Relaxed point defects in Tl2Ni2O7 (Fd-3m)

Each is one defect in a periodic cell, named by the atoms that it adds and removes. Nearby atoms may have rearranged, and its site needn't be the most stable one. Unless it was free, the lattice is the bulk crystal's, which may come from another functional.

One O vacancy (Ni24O83Tl24), relaxed in r2SCAN:
131
Lattice="9.7872 4.8936 -4.8936 -14.6808 -19.5744 4.8936 -19.5744 0 0" pbc="T T T"
O -11.014 3.67 -4.15
O -1.222 3.666 -4.167
O -11.489 1.219 -3.68
O -8.567 1.223 -3.671
O -5.633 1.247 -3.686
O -1.713 1.228 -3.658
O 1.234 1.235 -3.656
O -3.648 3.173 -3.683
O 6.105 3.175 -3.661
O 4.162 1.209 -3.644
O -10.995 -1.232 -3.202
O -1.231 -1.221 -3.172
Tl -14.706 -2.497 -2.47
Ni -12.21 -0.01 -2.473
Tl -7.335 0.006 -2.452
Ni -7.316 -4.868 -2.436
Ni -9.779 -2.455 -2.448
Tl -4.878 -2.428 -2.448
Ni -0.002 -2.444 -2.448
Ni -2.454 0.005 -2.438
Tl 2.447 0.015 -2.413
O -8.552 -3.661 -1.704
O 1.222 -3.671 -1.716
O -13.428 1.21 -1.725
O -3.689 1.232 -1.713
O -10.983 -9.011 -1.314
O -12.923 -1.272 -1.272
O -1.24 -9.08 -1.198
O -15.907 -8.084 -1.223
O -6.116 -8.067 -1.219
O -17.866 -6.129 -1.234
O -13.952 -6.121 -1.22
O -10.996 -6.107 -1.204
O -8.03 -6.068 -1.175
O -4.157 -6.11 -1.221
O -1.221 -6.118 -1.231
O -15.911 -4.168 -1.226
O -6.101 -4.139 -1.215
O -10.996 -3.199 -1.219
O -1.228 -3.179 -1.23
O -15.889 -1.243 -1.233
O -9.051 -1.226 -1.231
O -6.115 -1.216 -1.223
O -3.185 -1.213 -1.211
O 0.729 -1.227 -1.22
O -11.008 0.725 -1.231
O -1.228 0.742 -1.218
O -18.363 -8.573 -0.728
O -8.541 -8.551 -0.726
O -13.45 -3.684 -0.743
O -3.668 -3.668 -0.729
Tl -14.516 -0.106 -0.108
Ni -24.471 -14.681 0.004
Tl -9.803 -14.67 0.011
Tl -17.131 -12.25 0.016
Ni -22.03 -12.189 -0.045
Ni -12.253 -12.243 0.009
Tl -7.35 -12.231 -0.003
Ni -19.571 -9.814 0.022
Tl -14.683 -9.795 -0.001
Ni -9.791 -9.767 -0.027
Tl -4.89 -9.798 -0.016
Tl -12.241 -7.358 -0.025
Tl -22.01 -7.348 -0.003
Ni -17.13 -7.345 -0.001
Ni -7.321 -7.332 0.02
Tl -19.559 -4.893 -0.019
Ni -14.683 -4.892 -0.003
Ni -4.886 -4.893 0.009
Ni -12.215 -2.467 -0.008
Tl -17.134 -2.422 0.017
Tl -7.33 -2.444 0.007
Ni -2.449 -2.446 0.005
Ni -9.788 -0.007 -0.01
Tl -9.813 -4.871 0.05
O -11.033 -10.983 0.706
O -15.909 -6.111 0.732
O -20.765 -11.103 0.779
O -6.103 -6.121 0.752
O -23.22 -15.408 1.213
O -13.451 -15.404 1.195
O -25.2 -13.46 1.226
O -18.455 -13.456 1.222
O -15.425 -13.457 1.223
O -11.469 -13.457 1.223
O -8.557 -13.46 1.226
O -23.219 -11.512 1.238
O -18.322 -10.509 1.236
O -8.582 -10.521 1.215
O -23.234 -8.578 1.212
O -20.306 -8.59 1.238
O -16.383 -8.554 1.228
O -13.461 -8.563 1.224
O -6.606 -8.576 1.218
O -10.527 -8.548 1.2
O -18.349 -6.611 1.221
O -8.556 -6.598 1.237
O -23.233 -5.636 1.214
O -13.459 -5.624 1.224
O -13.452 -11.508 1.251
O -11.027 -15.93 1.74
O -20.77 -15.814 1.67
O -25.696 -11.016 1.705
O -15.901 -11.003 1.721
Ni -19.578 -17.101 2.426
Tl -17.137 -14.664 2.43
Ni -12.25 -14.67 2.436
Ni -24.471 -12.238 2.447
Tl -9.803 -12.245 2.436
Tl -22.021 -9.821 2.432
Tl -12.229 -9.782 2.441
Ni -7.348 -9.796 2.442
Ni -29.358 -17.149 2.473
Tl -24.47 -17.127 2.455
Tl -14.677 -17.111 2.458
Tl -26.921 -14.687 2.453
Ni -22.033 -14.73 2.496
Ni -14.681 -12.224 2.454
Tl -19.41 -12.126 2.553
O -23.22 -13.447 3.174
O -13.451 -13.429 3.17
O -20.82 -17.834 3.643
O -13.028 -15.853 3.619
O -22.821 -15.957 3.723
O -28.622 -15.925 3.691
O -25.713 -15.913 3.679
O -18.841 -15.885 3.651
O -15.933 -15.897 3.663
O -30.553 -17.907 3.763
O -23.239 -18.379 4.167
O -13.432 -18.365 4.172
